Relaxed structures: amorphous Si67Y25Al8 oxynitride with 25% N

A learned potential made each cell by melting and quenching, and DFT then relaxed it at 0 K.

A cell of the glass, with its volume free (Al3N15O47Si25Y10), relaxed in r2SCAN+rVV10:
100
Lattice="11.0671 0 0 0 11.0671 0 0 0 11.0671" pbc="T T T"
Y 2.735 2.576 0.294
O 3.667 0.475 0.479
Si 8.674 4.443 0.481
O 4.759 3.113 0.613
O 7.416 3.476 0.629
O 0.26 6.707 0.673
Si 6.188 2.444 0.777
O 6.564 9.836 0.801
O 0.113 9.859 0.832
N 4.002 8.992 0.925
O 2.826 6.863 0.952
O 9.107 0.446 1.078
Si 1.629 5.833 1.081
Si 5.618 8.544 1.089
Y 10.261 2.234 1.415
Si 3.624 10.414 1.716
O 9.536 4.417 1.879
Si 10.045 10.455 1.869
O 6.341 1.883 2.313
O 1.388 2.677 2.53
O 2.288 10.801 2.493
Y 10.128 6.605 2.556
O 5.934 8.01 2.599
N 1.348 5.446 2.69
O 4.861 10.744 2.727
O 9.569 9.212 2.757
O 10.782 0.514 2.878
Al 1.362 0.959 3.225
Si 5.352 1.096 3.27
Si 1.399 4.017 3.529
O 4.003 1.924 3.707
N 8.338 7.117 3.812
Si 6.883 7.974 3.873
O 0.136 7.52 4.318
O 2.879 4.093 4.406
Y 2.122 6.899 4.433
O 7.231 9.497 4.533
O 2.966 8.835 4.609
O 6.088 0.813 4.67
O 5.551 3.688 4.813
O 0.393 4.105 4.78
O 1.335 1.427 4.867
Si 4.072 3.06 4.87
Y 9.768 8.942 4.952
O 6.316 7.137 5.207
Si 7.889 6.463 5.333
O 7.827 4.862 5.439
Si 6.337 10.517 5.439
Si 6.703 3.849 5.961
Si 3.348 9.541 5.986
O 5.03 9.706 5.987
Si 1.292 0.563 6.216
O 7.502 2.489 6.276
O 0.339 10.29 6.266
O 2.831 11.055 6.324
O 3.661 2.693 6.412
N 8.861 7.228 6.428
Y 1.62 3.817 6.515
O 2.401 6.08 6.53
O 7.044 10.932 6.819
O 0.962 1.725 7.327
O 5.932 4.401 7.257
N 2.96 8.678 7.368
Si 7.275 1.416 7.49
Si 3.112 7.036 7.715
O 9.082 9.454 7.662
Si 8.926 7.828 7.941
N 4.759 6.767 8.003
Y 5.706 8.78 8.033
O 5.844 1.8 8.129
Al 4.236 2.439 8.152
Y 0.798 9.088 8.202
N 8.72 1.223 8.329
O 0.968 4.392 8.547
Si 5.164 5.206 8.451
O 10.319 7.48 8.71
N 3.749 4.21 8.806
Si 9.039 10.703 8.805
O 7.574 7.503 8.876
Y 10.71 2.081 9.075
O 3.303 1.361 9.237
N 2.276 6.787 9.259
N 10.647 10.681 9.337
Si 2.329 5.013 9.429
O 6.289 5.272 9.634
N 5.043 10.233 9.562
O 7.698 10.17 9.605
Y 10.7 5.738 9.945
Si 3.56 10.947 9.959
N 2.119 9.903 10.058
Si 7.141 6.527 10.213
O 9.755 3.645 10.513
Si 6.43 10.705 10.496
Si 0.652 10.793 10.666
O 6.467 1.209 10.832
Al 2.81 8.126 10.812
N 0.755 1.401 10.995
N 1.735 4.598 10.978
N 8.538 6.009 10.964
O 6.064 7.426 11.043

A cell of the glass, with its volume free (Al3N16O46Si26Y9), relaxed in r2SCAN+rVV10:
100
Lattice="10.8992 0 0 0 10.8992 0 0 0 10.8992" pbc="T T T"
O 8.511 9.236 0.125
N 6.858 2.21 0.159
O 0.769 5.223 0.235
N 3.215 3.849 0.417
N 4.346 0.64 0.531
O 0.897 7.843 0.512
O 3.855 6.632 0.592
O 5.69 4.937 0.815
Si 5.862 1.131 1.1
Si 4.074 5.111 1.084
N 6.199 8.102 1.073
Al 3.467 2.165 1.162
Si 6.376 3.491 1.157
Si 7.357 9.317 1.211
Si 0.548 6.524 1.34
O 9.879 3.726 1.626
O 6.78 10.798 1.583
O 1.957 1.705 1.908
N 5.218 2.507 1.967
Y 7.645 6.505 1.977
O 10.025 6.544 2.137
O 7.417 4.127 2.272
O 8.236 8.871 2.579
O 3.801 4.995 2.744
O 1.536 6.387 2.736
Si 8.902 3.58 2.862
O 8.558 2.03 3.234
O 2.736 9.346 3.167
O 10.867 9.149 3.439
Si 1.709 1.864 3.469
Si 2.783 5.874 3.698
Si 9.265 9.205 3.771
O 0.559 2.986 3.97
Si 1.388 9.78 3.97
O 0.973 0.465 4.062
Y 5.143 3.115 4.105
O 9.088 4.628 4.077
O 6.55 7.133 4.052
N 3.179 2.124 4.235
Y 10.468 6.262 4.389
Si 7.955 1.229 4.526
N 3.78 7.03 4.478
O 8.762 10.603 4.508
N 6.28 1.234 4.574
Si 3.545 8.765 4.572
O 1.926 4.994 4.806
O 9.056 7.998 4.828
O 5.664 4.894 5.001
Si 5.402 6.444 4.966
N 4.967 9.536 4.975
Si 0.998 3.714 5.417
Si 5.34 0.176 5.543
N 2.028 9.205 5.47
O 8.746 1.923 5.783
Y 7.049 8.602 5.753
Si 3.055 2.161 5.916
Y 10.652 0.865 6.182
O 10.766 4.59 6.226
O 0.449 7.178 6.227
N 1.461 2.383 6.354
N 4.037 0.869 6.518
O 3.799 3.547 6.451
O 5.721 7.01 6.514
O 6.586 10.733 6.612
Si 0.999 8.634 6.719
O 10.708 9.731 6.974
Y 8.804 3.651 7.213
O 10.27 1.933 8.003
O 7.462 8.923 7.979
Si 3.811 3.947 8.07
O 7.754 5.798 8.116
Y 0.663 5.992 8.083
Al 6.005 6.249 8.13
Si 4.082 0.899 8.199
O 1.57 8.223 8.218
Si 6.84 10.437 8.214
O 5.116 4.804 8.289
O 7.476 2.944 8.583
O 3.971 2.42 8.737
N 2.387 4.685 8.718
N 5.307 10.762 8.859
O 9.83 7.182 9.014
N 8.003 0.342 9.055
Y 9.338 9.399 9.126
O 2.957 0.071 9.192
O 9.837 4.656 9.194
Si 8.791 5.972 9.386
O 5.508 7.273 9.428
Si 10.775 1.626 9.525
Si 7.861 1.874 9.705
O 0.139 0.018 9.756
Y 1.645 9.29 10.105
N 0.863 2.784 10.228
Si 1.947 4.051 10.235
Si 4.285 10.496 10.166
O 9.388 2.18 10.358
O 3.906 8.968 10.58
Al 10.294 3.792 10.854
O 8.225 5.869 10.861
Si 5.003 7.681 10.881

A cell of the glass, with its volume free (Al3N15O47Si25Y10), relaxed in r2SCAN+rVV10:
100
Lattice="11.0355 0 0 0 11.0355 0 0 0 11.0355" pbc="T T T"
N 3.722 7.588 0.143
O 9.089 0.5 0.549
Si 4.589 1.073 0.547
O 2.958 1.615 0.535
O 8.452 7.528 0.481
O 9.393 3.342 0.614
N 5.374 2.529 0.747
Si 11.018 3.164 0.704
O 1.581 10.359 0.724
Si 9.96 7.95 0.964
Si 1.727 0.79 1.292
O 0.412 1.697 1.291
N 6.031 8.568 1.298
Y 8.66 5.255 1.458
Si 4.717 7.401 1.504
O 2.924 4.364 1.633
O 9.972 9.399 1.605
O 5.747 6.044 1.816
N 4.64 10.955 1.861
O 0.287 4.191 1.977
Si 9.115 10.754 2.002
O 10.202 6.843 2.131
Si 6.082 9.973 2.223
N 7.545 10.663 2.526
Si 1.707 4.546 2.729
O 2.302 0.688 2.841
Y 4.232 2.918 2.861
O 3.911 7.476 2.883
O 9.941 0.21 3.339
N 7.706 4.951 3.413
Si 6.246 5.785 3.353
Si 3.797 10.859 3.391
O 1.403 5.953 3.469
Al 10.985 6.974 3.735
O 5.442 9.655 3.751
O 2.26 3.563 3.911
O 5.121 4.652 3.947
O 0.868 8.398 4.026
O 7.689 2.335 4.139
Y 0.84 10.452 4.185
O 4.295 1.091 4.317
O 6.303 7.129 4.26
O 2.978 9.812 4.286
Y 8.081 0.31 4.703
Si 7.883 3.818 4.702
Y 2.84 7.457 4.677
Si 6.119 8.617 4.898
O 9.981 6.955 5.156
O 9.394 3.987 5.423
O 7.388 9.367 5.448
Si 5.017 4.376 5.621
Al 3.679 1.269 6.009
O 4.174 3.006 5.961
N 6.643 4.048 5.992
O 3.941 5.524 6.009
O 4.891 8.395 5.966
O 1.857 1.69 6.1
Y 2.135 4.141 6.182
O 1.129 6.105 6.229
N 0.729 10.411 6.473
Si 10.685 6.717 6.596
O 10.078 1.301 6.678
O 7.502 0.909 6.765
O 2.583 8.538 6.767
Si 0.653 0.944 6.992
Si 9.727 4.151 7.02
Si 4.06 9.276 7.086
N 4.269 10.931 7.081
O 9.734 5.697 7.449
Si 1.177 9.113 7.357
O 0.209 3.636 7.479
Si 8.734 1.53 7.632
Si 6.952 3.69 7.662
N 10.957 7.994 7.733
N 8.593 3.231 7.839
O 6.852 5.18 8.266
O 2.573 3.509 8.414
Y 6.135 0.213 8.481
O 0.872 1.405 8.552
O 6.153 2.612 8.621
O 4.323 8.65 8.602
Si 1.065 3.03 8.833
O 1.428 9.326 9.034
N 8.455 0.994 9.177
Si 10.963 8.592 9.349
O 4.748 5.373 9.716
Al 4.613 7.219 9.663
O 10.002 9.824 9.658
Si 6.433 5.584 9.758
N 6.421 7.231 9.912
O 4.68 0.221 10.207
N 7.329 9.854 10.211
Si 8.746 10.722 10.152
N 0.886 3.554 10.389
Y 3.385 3.824 10.548
Y 3.13 9.593 10.513
Y 7.513 2.511 10.716
O 10.955 7.694 10.712
O 7.284 4.706 10.818
Si 7.055 8.37 10.944

A cell of the glass, with its volume free (Al3N16O46Si26Y9), relaxed in r2SCAN+rVV10:
100
Lattice="10.9088 0 0 0 10.9088 0 0 0 10.9088" pbc="T T T"
Si 0.67 0.012 0.014
N 6.299 5.863 0.108
N 5.815 1.788 0.186
O 3.097 3.236 0.3
N 1.012 6.741 0.314
Y 8.224 9.533 0.264
Si 5.67 0.104 0.372
O 7.925 3.703 0.407
O 8.375 1.146 0.555
Si 2.997 9.595 0.585
N 3.981 0.072 0.666
O 3.693 6.506 0.681
Si 7.24 2.304 0.849
O 1.389 9.65 0.798
O 0.753 1.32 0.974
Si 5.06 5.919 1.186
Y 8.211 6.233 1.392
O 6.335 10.333 1.707
Si 3.085 3.779 1.892
N 1.664 4.662 1.935
Si 1.056 6.248 1.927
O 4.6 4.56 2.119
O 8.453 8.395 2.111
O 3.407 9.056 2.178
O 10.297 5.898 2.359
O 7.207 2.462 2.47
O 5.895 6.643 2.563
Al 4.852 10.177 2.657
N 3.025 2.415 2.824
Y 0.951 1.523 3.153
O 10.113 3.207 3.189
N 1.42 7.354 3.282
Si 8.437 2.991 3.402
Si 2.203 8.887 3.386
O 1.268 10.222 3.444
N 8.186 4.675 3.536
Si 9.902 4.896 3.594
Si 8.582 8.701 3.702
O 4.606 0.493 3.876
O 5.407 8.989 3.867
Si 5.954 7.504 3.981
O 8.34 10.253 4.113
Si 3.796 1.923 4.206
Y 5.94 4.527 4.163
O 10.002 8.232 4.193
O 7.509 7.676 4.406
O 8.288 1.957 4.609
Si 0.297 7.252 4.68
O 4.895 2.914 4.842
O 2.966 9.142 4.81
N 10.665 5.592 4.925
O 10.531 0.621 4.982
O 5.287 6.457 5.049
Si 8.935 0.544 5.074
N 2.54 1.484 5.288
Y 4.683 10.137 5.731
Y 1.269 10.271 5.831
O 0.633 3.413 6.146
N 0.757 8.032 6.106
O 6.851 5.299 6.437
Si 1.918 2.499 6.499
Si 10.587 4.734 6.46
O 8.376 0.362 6.563
O 9.119 4.035 6.567
O 2.464 6.03 6.709
O 5.217 8.163 6.699
Si 5.689 6.533 6.864
O 7.057 2.668 7.315
O 2.925 3.481 7.327
Si 7.703 4.192 7.341
Si 1.236 6.942 7.287
O 5.954 0.092 7.408
O 3.206 10.24 7.546
Si 7.272 1.044 7.567
O 1.458 1.298 7.568
O 4.693 5.461 7.591
N 0.027 5.773 7.738
Si 3.168 5.017 7.767
O 6.373 7.083 8.4
Si 2.621 0.56 8.472
O 1.616 7.658 8.718
Y 5.036 9.113 8.672
N 7.912 4.86 8.903
O 7.991 0.877 9.002
O 3.777 1.485 9.056
O 2.665 5.289 9.304
Si 7.161 6.322 9.636
Y 10.416 7.029 9.596
O 1.793 0.03 9.728
N 9.949 2.704 9.71
Si 9.265 1.184 9.989
Si 8.928 3.999 10.019
Al 2.55 6.945 10.237
O 6.276 10.01 10.152
N 8.305 7.454 10.293
O 3.479 8.613 10.284
N 10.076 10.605 10.252
Y 1.041 4.111 10.622
Al 4.012 1.846 10.74
O 9.872 5.141 10.709

A cell of the glass, with its volume free (Al3N15O47Si25Y10), relaxed in r2SCAN+rVV10:
100
Lattice="11.0206 0 0 0 11.0206 0 0 0 11.0206" pbc="T T T"
Y 6.611 5.515 0.107
Si 6.048 8.657 0.208
O 8.796 5.308 0.276
O 10.716 9.543 0.351
O 2.634 10.15 0.484
N 5.497 3.268 0.622
O 7.447 1.419 0.94
N 4.48 5.765 0.892
Si 3.032 8.728 0.929
O 10.326 1.015 0.965
N 1.994 1.602 1.045
Si 0.464 2.232 1.058
Si 4.105 4.152 1.111
O 1.361 5.276 1.084
Si 1.384 6.894 1.213
N 4.657 8.403 1.196
O 7.189 8.04 1.263
N 10.842 7.252 1.695
Si 6.43 2.411 1.777
Si 10.462 8.878 1.805
Y 10.036 4.93 1.997
Si 4.282 6.928 2.044
N 2.583 7.558 2.291
O 10.88 2.869 2.441
O 9.008 9.36 2.431
O 5.439 1.477 2.74
N 3.535 3.871 2.68
Si 7.481 8.838 2.659
O 7.306 3.318 2.795
O 6.533 10.119 2.806
O 0.369 9.577 2.982
Y 2.914 1.617 3.073
Y 10.335 0.579 3.302
O 3.854 10.704 3.443
N 4.934 6.32 3.549
Si 5.415 0.021 3.558
O 8.802 5.442 3.757
Si 4.123 4.819 3.924
O 0.36 5.655 3.923
O 7.24 7.825 3.883
Y 1.095 7.742 4.122
O 1.049 1.092 4.468
Si 6.007 7.101 4.696
Si 10.044 5.526 4.801
Y 7.341 3.976 4.914
O 9.22 10.967 4.905
O 4.988 3.736 4.982
O 5.888 0.167 5.102
O 3.092 5.12 5.219
O 2.653 2.579 5.555
O 9.791 4.128 5.566
N 5.238 8.29 5.619
O 6.575 5.956 5.705
O 10.113 6.841 5.757
O 2.25 8.004 5.857
Si 1.334 1.664 5.962
Si 3.644 3.793 6.04
Al 5.671 9.991 6.331
Si 3.731 8.297 6.407
Si 9.063 10.433 6.392
O 8.762 8.841 6.466
O 3.786 9.984 6.703
N 7.994 2.794 6.802
N 0.03 2.196 6.924
O 1.861 0.569 7.031
Si 9.656 3.273 6.993
O 7.773 0.111 7.088
Si 9.458 7.541 7.113
O 10.364 10.631 7.339
O 3.932 3.784 7.572
O 3.869 7.33 7.726
Si 7.836 1.53 7.926
O 8.338 6.73 7.948
Si 2.862 10.693 7.927
Y 6.089 6.829 7.978
O 5.879 9.621 8.017
Si 10.777 0.973 8.165
O 9.92 4.292 8.175
O 10.693 7.574 8.167
Y 1.827 7.427 8.598
O 2.113 9.468 8.603
O 9.318 1.617 8.661
N 3.684 0.584 9.136
O 6.109 4.925 9.142
N 6.667 1.317 9.205
Al 5.399 10.813 9.189
Y 4.985 3.056 9.318
O 1.14 5.471 9.528
Y 9.814 5.812 9.456
N 0.511 0.561 9.649
O 6.188 7.521 10.072
O 8.767 10.8 10.342
Al 2.273 0.526 10.537
Si 7.32 0.466 10.645
O 3.071 3.854 10.73
Si 1.545 4.44 10.681
Si 10.335 10.982 10.711
N 6.147 10.267 10.78
O 0.3 3.39 10.885
O 2.078 7.676 10.925

A cell of the glass, with its volume free (Al3N16O46Si26Y9), relaxed in r2SCAN+rVV10:
100
Lattice="10.725 0 0 0 10.725 0 0 0 10.725" pbc="T T T"
O 3.417 5.644 0.054
Y 7.669 5.655 0.18
O 8.125 1.265 0.285
O 5.497 1.565 0.365
Si 6.726 0.525 0.509
Y 1.159 2.195 0.527
Si 8.605 2.816 0.5
Si 3.574 7.22 0.533
O 3.44 3.114 0.582
Si 10.536 6.807 0.56
O 5.11 7.336 1.044
Si 3.132 4.556 1.25
N 7.374 3.73 1.284
O 9.711 5.607 1.341
O 9.968 2.71 1.434
N 7.66 7.633 1.552
O 2.627 7.598 1.802
N 10.584 7.953 1.808
O 1.704 4.493 1.944
O 6.565 0.237 2.135
Si 6.124 7.718 2.265
O 1.619 10.022 2.303
O 4.102 5.092 2.429
Si 8.973 8.302 2.384
Si 1.356 8.463 2.468
O 8.95 9.863 2.537
O 3.923 0.374 2.701
O 1.564 1.771 2.748
Si 7.347 3.461 2.953
Al 9.443 5.742 3.108
Si 5.367 10.585 3.248
Si 2.35 0.426 3.252
O 6.166 6.376 3.331
O 8.122 2.072 3.364
N 5.643 8.914 3.397
Al 8.417 0.385 3.553
Y 10.39 2.801 3.65
O 8.418 4.485 3.642
Y 2.128 5.811 3.745
N 5.843 3.627 3.769
Si 5.105 5.186 3.757
O 8.95 7.332 3.847
O 1.524 7.944 3.993
O 0.036 5.194 4.148
O 10.061 0.679 4.399
N 5.689 0.853 4.715
O 3.504 2.593 4.769
N 2.313 0.126 4.937
Si 5.168 2.537 4.931
N 4.058 5.708 4.924
Y 6.969 8.04 5.025
N 8.025 10.267 5.194
O 0.977 2.447 5.634
Si 2.485 1.64 5.673
Si 9.697 10.386 5.676
O 10.34 8.9 5.764
Si 6.647 0.142 5.972
O 1.725 6.161 6.028
Y 10.287 6.375 6.084
Y 1.829 8.87 6.119
O 9.094 2.993 6.253
Si 3.399 5.936 6.437
O 6.605 6.447 6.379
N 5.538 3.121 6.468
O 6.078 9.439 6.592
Si 10.425 2.182 6.712
N 10.099 0.557 7.084
N 3.472 7.472 7.245
N 3.208 1.713 7.253
O 6.83 0.829 7.49
Si 4.182 3.209 7.488
N 3.367 4.67 7.557
Y 7.368 3.196 7.718
O 8.398 7.576 7.762
O 10.29 5.147 7.942
Si 6.898 6.812 7.895
O 0.345 7.527 7.88
O 0.304 2.743 8.072
N 1.681 10.165 8.071
Si 2.984 0.407 8.357
O 4.318 9.989 8.367
Al 6.193 10.043 8.371
Si 4.21 8.276 8.464
O 5.88 7.985 8.608
Si 0.13 10.689 8.586
Y 1.726 5.838 8.737
Si 9.732 7.945 8.69
O 6.934 5.505 8.816
O 4.919 2.952 8.997
Si 10.334 3.887 8.998
O 9.786 9.497 9.015
N 8.829 3.575 9.697
O 0.237 0.883 9.894
O 3.161 1.124 9.853
O 3.491 8.085 9.906
O 0.868 4.124 10.008
O 9.419 7.076 10.059
O 6.551 10.151 10.074
Si 4.318 2.198 10.289
O 1.188 6.822 10.546
